Relaxed crystal structures

In3MoO7 (P21), relaxed in r2SCAN+U:
{"group": "P2_1", "cell": {"a": 6.093, "b": 7.248, "c": 6.379, "beta": 108.63}, "sites": [["In", "2a", 0.0024, 0, 0.0234], ["In", "2a", 0.4616, 0.9892, 0.5022], ["In", "2a", 0.4881, 0.25, 0.9779], ["Mo", "2a", 0.0016, 0.7556, 0.5032], ["O", "2a", 0.0684, 0.0001, 0.4133], ["O", "2a", 0.1045, 0.2291, 0.8473], ["O", "2a", 0.1137, 0.7788, 0.8334], ["O", "2a", 0.2871, 0.6898, 0.4997], ["O", "2a", 0.3188, 0.2743, 0.5548], ["O", "2a", 0.3809, 0.0032, 0.1576], ["O", "2a", 0.3875, 0.4919, 0.1466]]}

Lu2Mo4O15 (P-1), relaxed in r2SCAN+U:
{"group": "P-1", "cell": {"a": 9.108, "b": 10.734, "c": 11.292, "alpha": 104.57, "beta": 108.59, "gamma": 109.2}, "sites": [["Lu", "2i", 0.2094, 0.5551, 0.5871], ["Lu", "2i", 0.2384, 0.7262, 0.1763], ["Lu", "2i", 0.3399, 0.1621, 0.7971], ["Mo", "2i", 0.065, 0.3709, 0.2002], ["Mo", "2i", 0.0877, 0.813, 0.4479], ["Mo", "2i", 0.0851, 0.0288, 0.1824], ["Mo", "2i", 0.2658, 0.4835, 0.9156], ["Mo", "2i", 0.415, 0.2791, 0.5195], ["Mo", "2i", 0.4842, 0.0666, 0.1377], ["O", "1a", 0, 0, 0], ["O", "2i", 0.0285, 0.4389, 0.3425], ["O", "2i", 0.0325, 0.6581, 0.4898], ["O", "2i", 0.0463, 0.4182, 0.8818], ["O", "2i", 0.1069, 0.0119, 0.804], ["O", "2i", 0.1068, 0.1985, 0.6645], ["O", "2i", 0.1073, 0.873, 0.1669], ["O", "2i", 0.124, 0.7147, 0.9537], ["O", "2i", 0.148, 0.2459, 0.2268], ["O", "2i", 0.1944, 0.9695, 0.5966], ["O", "2i", 0.2234, 0.5142, 0.1958], ["O", "2i", 0.2317, 0.8067, 0.375], ["O", "2i", 0.2406, 0.1147, 0.3834], ["O", "2i", 0.2905, 0.5212, 0.7782], ["O", "2i", 0.3265, 0.1103, 0.1659], ["O", "2i", 0.3337, 0.352, 0.9395], ["O", "2i", 0.3231, 0.7817, 0.7453], ["O", "2i", 0.3372, 0.4072, 0.5455], ["O", "2i", 0.3827, 0.6481, 0.0651], ["O", "2i", 0.4273, 0.0687, 0.9624], ["O", "2i", 0.4124, 0.6652, 0.5237], ["O", "2i", 0.4569, 0.9277, 0.2071], ["O", "2i", 0.4733, 0.2393, 0.6659]]}

Gd2Mo4O15 (P21/c), relaxed in r2SCAN+U:
{"group": "P2_1/c", "cell": {"a": 6.864, "b": 9.695, "c": 10.69, "beta": 105.49}, "sites": [["Gd", "4e", 0.289, 0.0236, 0.7244], ["Mo", "4e", 0.1193, 0.0958, 0.1538], ["Mo", "4e", 0.4182, 0.7437, 0.9887], ["O", "2a", 0, 0, 0], ["O", "4e", 0.0548, 0.0289, 0.2893], ["O", "4e", 0.11, 0.2247, 0.6451], ["O", "4e", 0.2545, 0.6352, 0.3857], ["O", "4e", 0.282, 0.6535, 0.0808], ["O", "4e", 0.3813, 0.1694, 0.902], ["O", "4e", 0.375, 0.0572, 0.179], ["O", "4e", 0.4828, 0.1281, 0.6048]]}
